Relaxed structures: I4/mmm In(110) on Fm-3m BaS(100)

9 cells of In(110) on 5 of BaS(100), with [1-1-1] along [01-3]; the film is strained by +1.8% and +0.9% in the plane and −2.3% along its normal. The learned potential PET-MAD placed the film on the substrate, for up to three pairs of terminations. DFT then relaxed up to 6 Å on each side of the interface, with the rest of the substrate held and the rest of the film rigid, and the same atoms of each slab alone.

The interface (Ba30In45S30), relaxed in r2SCAN+rVV10:
105
Lattice="4.517 9.034 0 -9.034 4.517 0 0 0 43.2" pbc="T T F"
Ba -2.255 2.259 7.4
S -9.032 4.519 7.406
S -4.515 4.519 7.406
S 0.002 4.519 7.406
Ba -6.772 6.776 7.4
Ba -2.255 6.776 7.4
Ba 2.262 6.776 7.4
S -4.515 9.036 7.406
S 0.002 9.036 7.406
Ba -2.255 11.293 7.4
S -2.257 2.264 10.532
Ba -9.03 4.521 10.54
Ba -4.513 4.521 10.54
Ba 0.004 4.521 10.54
S -6.774 6.781 10.532
S -2.257 6.781 10.532
S 2.26 6.781 10.532
Ba -4.513 9.038 10.54
Ba 0.004 9.038 10.54
S -2.257 11.298 10.532
S 0 0 13.749
Ba -2.259 2.259 13.749
S -4.517 4.517 13.749
S 0 4.517 13.749
Ba -6.775 6.776 13.749
Ba -2.259 6.776 13.749
Ba 2.259 6.776 13.749
S -4.517 9.034 13.749
S 0 9.034 13.749
Ba -2.258 11.293 13.749
Ba 0 0 16.943
S -2.259 2.259 16.943
Ba -4.517 4.517 16.943
Ba 0 4.517 16.943
S -6.775 6.776 16.943
S -2.259 6.776 16.943
S 2.259 6.776 16.943
Ba -4.517 9.034 16.943
Ba 0 9.034 16.943
S -2.258 11.293 16.943
Ba -2.276 2.244 20.137
Ba -6.791 6.774 20.116
Ba -2.265 6.766 20.109
Ba 2.246 6.77 20.131
S -4.526 9.044 20.148
Ba -2.259 11.303 20.113
S -4.539 4.517 20.153
S -0.005 4.507 20.162
S -0.015 9.026 20.171
S 4.511 9.024 20.198
S -2.318 2.211 23.224
S -6.775 6.798 23.223
S -2.284 6.774 23.18
S -2.271 11.337 23.235
S 2.236 6.737 23.261
Ba -4.454 9.005 23.307
Ba -0.06 0.054 23.447
Ba -4.466 4.527 23.368
Ba -0.147 4.503 23.369
Ba -0.041 8.974 23.387
In 2.287 5.962 25.838
In -6.866 7.385 25.822
In -2.076 11.396 25.883
In 1.058 10.577 26.599
In -2.723 8.526 26.673
In -2.398 4.386 26.751
In -5.443 4.944 26.987
In -0.39 6.529 26.982
In -0.367 1.888 27.075
In -4.849 12.342 27.073
In -5.273 7.848 28.597
In 0.643 4.201 28.939
In -0.508 9.236 28.877
In -3.417 10.483 29.039
In 1.935 7.39 29.127
In -7.522 4.848 29.182
In -2.64 6.309 29.229
In -4.092 3.287 29.273
In 1.093 2.486 31.492
In -1.918 3.991 31.492
In -4.93 5.497 31.492
In 2.599 5.497 31.492
In -0.413 7.003 31.492
In -3.424 8.508 31.492
In 4.104 8.508 31.492
In 1.093 10.014 31.492
In -1.918 11.52 31.492
In -1.167 1.726 33.774
In -4.178 3.232 33.774
In -7.189 4.738 33.774
In 0.339 4.737 33.774
In -2.672 6.243 33.774
In -5.684 7.749 33.774
In 1.845 7.749 33.774
In -1.167 9.255 33.774
In -4.178 10.76 33.774
In 1.091 2.482 36.077
In -1.92 3.988 36.077
In -4.931 5.493 36.077
In 2.597 5.493 36.077
In -0.414 6.999 36.077
In -3.426 8.505 36.077
In 4.103 8.505 36.077
In 1.091 10.01 36.077
In -1.92 11.516 36.077

The strained slab of I4/mmm In(110) alone (In45), relaxed in r2SCAN+rVV10:
45
Lattice="4.517 9.034 0 -9.034 4.517 0 0 0 22.4" pbc="T T F"
In -1.785 3.898 6.415
In -4.796 5.404 6.415
In -7.807 6.91 6.415
In -0.279 6.91 6.415
In -3.29 8.415 6.415
In -6.302 9.921 6.415
In 1.227 9.921 6.415
In -1.785 11.427 6.415
In -4.796 12.932 6.415
In -1.031 1.64 8.828
In -4.043 3.146 8.828
In -7.054 4.651 8.828
In 0.474 4.651 8.828
In -2.537 6.157 8.828
In -5.548 7.663 8.828
In 1.98 7.662 8.828
In -1.031 9.168 8.828
In -4.043 10.674 8.828
In -1.783 3.899 11.2
In -4.794 5.404 11.2
In -7.805 6.91 11.2
In -0.277 6.91 11.2
In -3.288 8.416 11.2
In -6.3 9.921 11.2
In 1.229 9.921 11.2
In -1.783 11.427 11.2
In -4.794 12.933 11.2
In -1.031 1.634 13.481
In -4.043 3.139 13.481
In -7.054 4.645 13.481
In 0.474 4.645 13.481
In -2.537 6.151 13.481
In -5.548 7.656 13.481
In 1.98 7.656 13.481
In -1.031 9.162 13.481
In -4.043 10.668 13.481
In -1.784 3.895 15.784
In -4.796 5.401 15.784
In -7.807 6.907 15.784
In -0.279 6.907 15.784
In -3.29 8.412 15.784
In -6.301 9.918 15.784
In 1.227 9.918 15.784
In -1.784 11.424 15.784
In -4.796 12.929 15.784
